Relaxed structures: C2/m Pt3Si(110) on R-3 ScCl3(0001)

4 cells of Pt3Si(110) on 3 of ScCl3(0001), with [1-12] along [10-10]; the film is strained by +2.3% and −1.4% in the plane and −0.2% along its normal. The learned potential PET-MAD placed the film on the substrate, for up to three pairs of terminations. DFT then relaxed up to 6 Å on each side of the interface, with the rest of the substrate held and the rest of the film rigid, and the same atoms of each slab alone.

The interface (72 Cl, 72 Pt, 24 Sc and 24 Si atoms), relaxed in r2SCAN+rVV10:
192
Lattice="0 10.9953 0 -9.5222 -5.4976 0 0 0 48" pbc="T T F"
Cl -8.39 -3.798 6.532
Cl -5.442 -1.831 6.533
Cl -8.389 0.133 6.532
Cl -2.041 0.133 6.532
Cl -5.216 1.699 6.532
Cl -8.616 3.667 6.533
Cl -2.268 3.666 6.533
Cl -5.215 5.631 6.532
Cl -2.042 7.197 6.532
Sc -6.351 0.001 7.95
Sc -0.003 0.001 7.95
Sc -3.177 5.499 7.95
Sc -6.352 -3.663 7.951
Sc -3.178 1.834 7.951
Sc -0.004 7.332 7.951
Cl -7.266 -1.836 9.362
Cl -4.305 0.128 9.361
Cl -7.483 1.708 9.364
Cl -1.135 1.708 9.364
Cl -4.091 3.662 9.362
Cl -7.479 5.625 9.361
Cl -1.131 5.625 9.361
Cl -4.309 7.205 9.364
Cl -0.917 9.159 9.362
Cl -8.602 -3.663 12.432
Cl -5.22 -1.714 12.432
Cl -8.397 -0.12 12.432
Cl -2.049 -0.12 12.432
Cl -5.428 1.835 12.432
Cl -8.394 3.783 12.432
Cl -2.046 3.783 12.432
Cl -5.223 5.378 12.432
Cl -2.254 7.332 12.432
Sc -3.174 -1.832 13.847
Sc -6.348 0 13.846
Sc 0 0 13.846
Sc -6.348 3.665 13.847
Sc 0 3.665 13.847
Sc -3.174 5.498 13.846
Cl -7.473 -1.712 15.26
Cl -4.303 -0.118 15.26
Cl -7.269 1.831 15.26
Cl -0.92 1.831 15.26
Cl -4.299 3.785 15.26
Cl -7.477 5.379 15.26
Cl -1.129 5.379 15.26
Cl -4.094 7.328 15.26
Cl -1.125 9.283 15.26
Cl -8.394 -3.547 18.302
Cl -5.223 -1.953 18.302
Cl -8.602 0.002 18.302
Cl -2.254 0.002 18.302
Cl -5.22 1.951 18.302
Cl -8.397 3.545 18.302
Cl -2.049 3.545 18.302
Cl -5.428 5.5 18.302
Cl -2.046 7.448 18.302
Sc -6.348 -3.665 19.716
Sc -3.174 -1.832 19.715
Sc -3.174 1.833 19.716
Sc -6.348 3.665 19.715
Sc 0 3.665 19.715
Sc 0 7.33 19.716
Cl -7.477 -1.951 21.13
Cl -4.094 -0.002 21.13
Cl -7.473 1.953 21.13
Cl -1.125 1.953 21.13
Cl -4.303 3.547 21.13
Cl -7.269 5.496 21.13
Cl -0.92 5.496 21.13
Cl -4.299 7.45 21.13
Cl -1.129 9.044 21.13
Cl -8.391 -3.782 24.104
Cl -5.446 -1.808 24.104
Cl -2.039 0.137 24.095
Cl -8.411 0.152 24.137
Cl -5.266 1.772 24.137
Cl -2.276 3.704 24.095
Cl -2.046 7.238 24.138
Cl -8.55 3.678 24.186
Cl -5.254 5.593 24.163
Sc -6.355 -3.633 25.525
Sc -6.359 0.013 25.527
Sc -0.005 0.029 25.525
Sc -3.182 1.855 25.483
Sc -3.18 5.525 25.532
Sc -0.01 7.348 25.567
Cl -7.271 -1.809 26.935
Cl -4.286 0.127 26.887
Cl -1.136 1.761 26.884
Cl -4.31 7.246 26.922
Cl -0.949 9.205 26.941
Cl -7.505 1.667 27.03
Cl -4.029 3.672 26.983
Cl -1.141 5.632 26.957
Cl -7.533 5.734 27.031
Pt -7.935 -4.439 29.875
Pt -3.165 -1.714 29.93
Pt -7.927 1.076 29.888
Pt -3.178 3.801 29.896
Pt -0.396 4.629 30.124
Pt -5.162 7.373 30.145
Pt -7.191 -1.696 30.191
Si -5.147 -0.507 30.194
Pt -2.429 1.04 30.213
Pt -5.155 1.865 30.162
Si -0.401 2.258 30.165
Pt -7.187 3.791 30.236
Si -5.165 5.002 30.204
Pt -2.435 6.541 30.216
Si -0.407 7.742 30.211
Pt -0.395 10.116 30.15
Si -8.525 -0.805 32.07
Si -3.753 1.945 32.103
Si -8.527 4.701 32.1
Si -3.756 7.462 32.09
Pt -8.489 -3.231 32.234
Pt -6.477 0.342 32.179
Pt -1.711 3.1 32.173
Pt -6.477 5.851 32.183
Pt -1.699 8.598 32.208
Pt -3.722 -0.469 32.271
Pt -8.479 2.272 32.26
Pt -3.723 5.032 32.252
Pt -5.815 -2.365 32.644
Pt -1.051 0.387 32.65
Pt -1.043 5.88 32.648
Pt -5.798 3.133 32.656
Pt -9.327 -1.558 34.277
Pt -4.573 1.194 34.298
Pt -9.325 3.945 34.294
Pt -4.569 6.694 34.285
Pt -6.661 -0.696 34.721
Pt -1.9 2.053 34.721
Pt -6.661 4.802 34.721
Pt -1.9 7.551 34.721
Pt -8.679 -4.302 34.759
Si -6.636 -3.127 34.78
Pt -3.918 -1.553 34.759
Si -1.875 -0.378 34.78
Pt -8.679 1.196 34.759
Si -6.636 2.371 34.78
Pt -3.918 3.945 34.759
Si -1.875 5.119 34.78
Pt -7.974 -2.279 36.729
Si -5.255 -0.704 36.71
Pt -3.213 0.469 36.729
Si -0.493 2.045 36.71
Pt -7.974 3.218 36.729
Si -5.255 4.793 36.71
Pt -3.213 5.967 36.729
Si -0.493 7.542 36.71
Pt -5.229 2.364 36.77
Pt -0.468 5.113 36.77
Pt -5.229 7.862 36.77
Pt -0.468 10.61 36.77
Pt -7.321 0.47 37.188
Pt -2.56 3.219 37.188
Pt -7.321 5.968 37.188
Pt -2.56 8.717 37.188
Pt -6.128 -1.468 38.826
Pt -1.367 1.281 38.826
Pt -6.128 4.03 38.826
Pt -1.367 6.779 38.826
Pt -8.206 -3.395 39.207
Pt -3.445 -0.646 39.207
Pt -8.206 2.103 39.207
Pt -3.445 4.852 39.207
Pt -5.468 1.342 39.282
Pt -0.707 4.09 39.282
Pt -5.468 6.839 39.282
Pt -0.707 9.588 39.282
Si -8.165 -0.301 39.422
Si -3.404 2.447 39.422
Si -8.165 5.196 39.422
Si -3.404 7.945 39.422
Pt -9.469 -4.847 41.291
Si -6.736 -3.303 41.334
Pt -4.708 -2.098 41.291
Si -1.975 -0.554 41.334
Pt -6.73 -0.181 41.339
Pt -9.469 0.651 41.291
Si -6.736 2.195 41.334
Pt -1.969 2.568 41.339
Pt -4.708 3.4 41.291
Si -1.975 4.944 41.334
Pt -6.73 5.317 41.339
Pt -1.969 8.065 41.339
Pt -8.725 -2.103 41.524
Pt -3.964 0.646 41.524
Pt -8.725 3.394 41.524
Pt -3.964 6.143 41.524

The strained slab of C2/m Pt3Si(110) alone (72 Pt and 24 Si atoms), relaxed in r2SCAN+rVV10:
96
Lattice="0 10.9953 0 -9.5222 -5.4976 0 0 0 25.6" pbc="T T F"
Pt -7.981 -4.521 7.008
Pt -3.22 -1.772 7.008
Pt -7.981 0.977 7.007
Pt -3.22 3.726 7.008
Si -5.2 -0.552 7.202
Pt -5.2 1.814 7.198
Si -0.439 2.197 7.203
Pt -0.439 4.563 7.198
Si -5.2 4.946 7.202
Pt -5.2 7.312 7.198
Si -0.439 7.695 7.202
Pt -0.439 10.061 7.198
Pt -7.226 -1.758 7.257
Pt -2.465 0.99 7.257
Pt -7.226 3.739 7.257
Pt -2.465 6.488 7.257
Si -8.538 -0.812 9.126
Si -3.777 1.937 9.126
Si -8.538 4.686 9.126
Si -3.777 7.434 9.126
Pt -8.506 -3.229 9.325
Pt -3.745 -0.48 9.324
Pt -6.479 0.315 9.253
Pt -8.507 2.268 9.324
Pt -1.718 3.064 9.253
Pt -3.746 5.017 9.325
Pt -6.479 5.813 9.253
Pt -1.718 8.562 9.253
Pt -5.829 -2.392 9.7
Pt -1.068 0.357 9.7
Pt -5.83 3.105 9.7
Pt -1.068 5.854 9.7
Pt -9.36 -1.57 11.349
Pt -4.599 1.179 11.349
Pt -9.36 3.927 11.349
Pt -4.599 6.676 11.349
Pt -8.714 -4.325 11.815
Si -6.671 -3.151 11.835
Pt -3.953 -1.577 11.815
Pt -6.696 -0.72 11.776
Si -1.91 -0.402 11.835
Pt -8.714 1.172 11.815
Pt -1.935 2.029 11.776
Si -6.671 2.347 11.835
Pt -3.953 3.921 11.815
Pt -6.696 4.778 11.776
Si -1.91 5.096 11.835
Pt -1.935 7.527 11.776
Pt -8.009 -2.303 13.784
Si -5.29 -0.728 13.766
Pt -3.248 0.446 13.784
Si -0.529 2.021 13.766
Pt -5.264 2.34 13.825
Pt -8.009 3.195 13.784
Si -5.29 4.77 13.766
Pt -0.503 5.089 13.825
Pt -3.248 5.943 13.784
Si -0.529 7.519 13.766
Pt -5.264 7.838 13.825
Pt -0.503 10.587 13.825
Pt -7.356 0.447 14.244
Pt -2.595 3.195 14.244
Pt -7.356 5.944 14.244
Pt -2.595 8.693 14.244
Pt -6.163 -1.491 15.881
Pt -1.402 1.257 15.881
Pt -6.163 4.006 15.881
Pt -1.402 6.755 15.881
Pt -8.242 -3.418 16.262
Pt -3.48 -0.67 16.262
Pt -5.504 1.318 16.338
Pt -8.242 2.079 16.262
Pt -0.743 4.067 16.338
Pt -3.48 4.828 16.262
Pt -5.504 6.815 16.338
Pt -0.743 9.564 16.338
Si -8.2 -0.325 16.477
Si -3.439 2.424 16.477
Si -8.2 5.172 16.477
Si -3.439 7.921 16.477
Pt -9.504 -4.87 18.346
Pt -4.743 -2.122 18.346
Pt -9.504 0.627 18.346
Pt -4.743 3.376 18.346
Si -6.771 -3.326 18.39
Si -2.01 -0.577 18.39
Pt -6.766 -0.205 18.394
Si -6.771 2.172 18.39
Pt -2.005 2.544 18.394
Si -2.01 4.92 18.39
Pt -6.766 5.293 18.394
Pt -2.005 8.042 18.394
Pt -8.76 -2.127 18.579
Pt -3.999 0.622 18.579
Pt -8.76 3.371 18.579
Pt -3.999 6.119 18.579

The interface (72 Cl, 72 Pt, 24 Sc and 24 Si atoms), relaxed in r2SCAN+rVV10:
192
Lattice="0 10.9953 0 -9.5222 -5.4976 0 0 0 50.4" pbc="T T F"
Cl -8.39 -3.798 7.699
Cl -5.442 -1.831 7.699
Cl -8.389 0.133 7.699
Cl -2.041 0.133 7.699
Cl -5.216 1.699 7.699
Cl -8.616 3.667 7.699
Cl -2.268 3.666 7.699
Cl -5.215 5.631 7.699
Cl -2.042 7.197 7.699
Sc -6.352 -3.663 9.117
Sc -6.351 0.001 9.116
Sc -0.003 0.001 9.116
Sc -3.178 1.834 9.117
Sc -3.177 5.499 9.116
Sc -0.004 7.332 9.117
Cl -7.266 -1.836 10.528
Cl -4.305 0.128 10.527
Cl -7.483 1.708 10.53
Cl -1.135 1.708 10.53
Cl -4.091 3.662 10.528
Cl -7.479 5.625 10.527
Cl -1.131 5.625 10.527
Cl -4.309 7.205 10.53
Cl -0.917 9.159 10.528
Cl -8.602 -3.663 13.598
Cl -5.22 -1.714 13.598
Cl -8.397 -0.12 13.598
Cl -2.049 -0.12 13.598
Cl -5.428 1.835 13.598
Cl -8.394 3.783 13.598
Cl -2.046 3.783 13.598
Cl -5.223 5.378 13.598
Cl -2.254 7.332 13.598
Sc -3.174 -1.832 15.013
Sc -6.348 0 15.012
Sc 0 0 15.012
Sc -6.348 3.665 15.013
Sc 0 3.665 15.013
Sc -3.174 5.498 15.012
Cl -7.473 -1.712 16.426
Cl -4.303 -0.118 16.426
Cl -7.269 1.831 16.426
Cl -0.92 1.831 16.426
Cl -4.299 3.785 16.426
Cl -7.477 5.379 16.426
Cl -1.129 5.379 16.426
Cl -4.094 7.328 16.426
Cl -1.125 9.283 16.426
Cl -8.394 -3.547 19.468
Cl -5.223 -1.953 19.468
Cl -8.602 0.002 19.468
Cl -2.254 0.002 19.468
Cl -5.22 1.951 19.468
Cl -8.397 3.545 19.468
Cl -2.049 3.545 19.468
Cl -5.428 5.5 19.468
Cl -2.046 7.448 19.468
Sc -6.348 -3.665 20.882
Sc -3.174 -1.832 20.881
Sc -3.174 1.833 20.882
Sc -6.348 3.665 20.881
Sc 0 3.665 20.881
Sc 0 7.33 20.882
Cl -7.477 -1.951 22.296
Cl -4.094 -0.002 22.296
Cl -7.473 1.953 22.296
Cl -1.125 1.953 22.296
Cl -4.303 3.547 22.296
Cl -7.269 5.496 22.296
Cl -0.92 5.496 22.296
Cl -4.299 7.45 22.296
Cl -1.129 9.044 22.296
Cl -8.456 -3.726 25.327
Cl -5.483 -1.801 25.276
Cl -8.464 0.158 25.286
Cl -2.079 0.179 25.3
Cl -5.255 1.767 25.276
Cl -8.651 3.723 25.306
Cl -2.276 3.724 25.338
Cl -5.268 5.647 25.333
Cl -2.109 7.251 25.313
Sc -6.397 -3.618 26.717
Sc -6.4 0.05 26.656
Sc -0.048 0.045 26.729
Sc -3.217 1.879 26.706
Sc -3.221 5.549 26.745
Sc -0.052 7.383 26.703
Cl -7.289 -1.762 28.115
Cl -4.351 0.142 28.068
Cl -7.508 1.762 28.078
Cl -4.146 3.695 28.142
Cl -7.536 5.685 28.149
Cl -4.357 7.269 28.139
Cl -0.965 9.206 28.128
Cl -1.211 1.716 28.181
Cl -1.175 5.696 28.159
Pt -6.458 -1.685 31.241
Pt -1.706 1.049 31.219
Pt -1.702 6.555 31.244
Si -3.705 -0.085 31.315
Si -8.441 2.672 31.348
Pt -6.458 3.823 31.262
Si -8.46 -2.82 31.356
Pt -8.364 0.303 31.43
Pt -3.604 3.052 31.421
Si -3.701 5.428 31.361
Pt -8.374 5.803 31.411
Pt -3.606 8.544 31.408
Pt -5.712 1.147 31.526
Pt -0.95 3.895 31.532
Pt -5.718 6.64 31.534
Pt -0.945 9.377 31.5
Pt -4.834 -0.912 33.356
Pt -0.084 1.833 33.361
Pt -4.826 4.583 33.378
Pt -0.075 7.339 33.368
Si -6.894 0.28 33.518
Si -2.142 3.03 33.512
Si -6.891 5.771 33.521
Si -2.14 8.525 33.48
Pt -6.853 -2.838 33.736
Pt -2.089 -0.084 33.724
Pt -2.084 5.415 33.744
Pt -8.9 -0.953 33.837
Pt -4.143 1.796 33.832
Pt -6.846 2.661 33.751
Pt -8.9 4.546 33.817
Pt -4.143 7.297 33.836
Pt -8.176 -4.414 35.681
Pt -3.401 -1.66 35.674
Si -0.703 -0.065 35.745
Pt -8.172 1.087 35.688
Pt -3.404 3.836 35.689
Si -5.455 -2.802 35.757
Pt -5.494 0.224 35.764
Si -5.452 2.69 35.761
Pt -0.732 2.974 35.767
Si -0.696 5.438 35.758
Pt -5.498 5.728 35.77
Pt -0.731 8.478 35.767
Pt -7.562 -1.651 36.165
Pt -2.801 1.098 36.165
Pt -7.562 3.847 36.165
Pt -2.801 6.596 36.165
Pt -6.343 -3.603 37.831
Pt -1.582 -0.854 37.831
Pt -6.343 1.895 37.831
Pt -1.582 4.643 37.831
Si -8.409 -2.418 38.312
Pt -5.69 -0.844 38.291
Pt -8.434 0.013 38.253
Si -3.648 0.331 38.312
Pt -0.929 1.905 38.291
Pt -3.672 2.762 38.253
Si -8.409 3.08 38.312
Pt -5.69 4.654 38.291
Pt -8.434 5.511 38.253
Si -3.648 5.828 38.312
Pt -0.929 7.402 38.291
Pt -3.672 8.26 38.253
Pt -5.027 1.193 40.18
Pt -0.266 3.942 40.18
Pt -5.027 6.691 40.18
Pt -0.266 9.439 40.18
Pt -7.049 -2.398 40.27
Pt -2.288 0.351 40.27
Pt -7.049 3.1 40.27
Pt -2.288 5.849 40.27
Si -7.006 -0.03 40.521
Si -2.245 2.719 40.521
Si -7.006 5.468 40.521
Si -2.245 8.216 40.521
Pt -9.07 -4.365 40.653
Pt -4.309 -1.616 40.653
Pt -9.07 1.132 40.653
Pt -4.309 3.881 40.653
Pt -8.156 -0.92 42.49
Pt -3.395 1.829 42.49
Pt -8.156 4.577 42.49
Pt -3.395 7.326 42.49
Pt -5.494 -0.071 42.598
Pt -0.733 2.678 42.598
Pt -5.494 5.427 42.598
Pt -0.733 8.175 42.598
Pt -7.396 -3.578 42.745
Si -5.404 -2.435 42.735
Pt -2.635 -0.829 42.745
Si -0.643 0.313 42.735
Pt -7.396 1.92 42.745
Si -5.404 3.062 42.735
Pt -2.635 4.669 42.745
Si -0.643 5.811 42.735

The strained slab of C2/m Pt3Si(110) alone (72 Pt and 24 Si atoms), relaxed in r2SCAN+rVV10:
96
Lattice="0 10.9953 0 -9.5222 -5.4976 0 0 0 25.6" pbc="T T F"
Si -8.489 -2.815 7.072
Pt -6.502 -1.663 7.064
Si -3.728 -0.066 7.071
Pt -1.74 1.087 7.064
Si -8.489 2.683 7.071
Pt -6.501 3.835 7.064
Si -3.728 5.431 7.071
Pt -1.741 6.584 7.064
Pt -8.39 0.322 7.196
Pt -3.628 3.07 7.196
Pt -8.389 5.819 7.196
Pt -3.629 8.569 7.195
Pt -5.73 1.162 7.298
Pt -0.969 3.911 7.3
Pt -5.73 6.659 7.3
Pt -0.968 9.409 7.297
Pt -4.822 -0.909 9.148
Pt -0.061 1.84 9.149
Pt -4.821 4.589 9.149
Pt -0.06 7.338 9.148
Si -6.891 0.262 9.267
Si -2.13 3.011 9.27
Si -6.891 5.76 9.27
Si -2.13 8.508 9.264
Pt -6.839 -2.855 9.544
Pt -2.077 -0.108 9.543
Pt -6.838 2.642 9.543
Pt -2.078 5.392 9.544
Pt -8.891 -0.959 9.608
Pt -4.129 1.789 9.608
Pt -8.891 4.538 9.608
Pt -4.13 7.287 9.608
Pt -8.18 -4.43 11.476
Si -5.462 -2.829 11.545
Pt -3.417 -1.682 11.475
Si -0.702 -0.082 11.544
Pt -5.504 0.209 11.548
Pt -8.178 1.067 11.475
Si -5.463 2.667 11.544
Pt -0.744 2.959 11.548
Pt -3.419 3.816 11.476
Si -0.701 5.417 11.545
Pt -5.505 5.707 11.548
Pt -0.743 8.455 11.548
Pt -7.578 -1.671 11.952
Pt -2.817 1.078 11.952
Pt -7.578 3.827 11.952
Pt -2.817 6.576 11.952
Pt -6.358 -3.623 13.618
Pt -1.597 -0.874 13.618
Pt -6.358 1.875 13.618
Pt -1.597 4.624 13.618
Pt -8.449 -0.007 14.04
Pt -3.688 2.742 14.04
Pt -8.449 5.491 14.04
Pt -3.688 8.24 14.04
Si -8.424 -2.438 14.098
Pt -5.705 -0.864 14.078
Si -3.663 0.311 14.098
Pt -0.944 1.885 14.078
Si -8.424 3.06 14.098
Pt -5.705 4.634 14.078
Si -3.663 5.809 14.098
Pt -0.944 7.383 14.078
Pt -5.042 1.173 15.967
Pt -0.281 3.922 15.967
Pt -5.042 6.671 15.967
Pt -0.281 9.419 15.967
Pt -7.064 -2.418 16.056
Pt -2.303 0.331 16.056
Pt -7.064 3.08 16.056
Pt -2.303 5.829 16.056
Si -7.021 -0.05 16.308
Si -2.26 2.699 16.308
Si -7.021 5.448 16.308
Si -2.26 8.196 16.308
Pt -9.086 -4.385 16.439
Pt -4.325 -1.636 16.439
Pt -9.086 1.113 16.439
Pt -4.325 3.861 16.439
Pt -8.171 -0.94 18.276
Pt -3.41 1.809 18.276
Pt -8.171 4.557 18.276
Pt -3.41 7.306 18.276
Pt -5.51 -0.091 18.385
Pt -0.749 2.658 18.385
Pt -5.51 5.407 18.385
Pt -0.749 8.156 18.385
Pt -7.412 -3.598 18.531
Si -5.42 -2.455 18.521
Pt -2.651 -0.849 18.531
Si -0.658 0.294 18.521
Pt -7.412 1.9 18.531
Si -5.42 3.042 18.521
Pt -2.651 4.649 18.531
Si -0.658 5.791 18.521
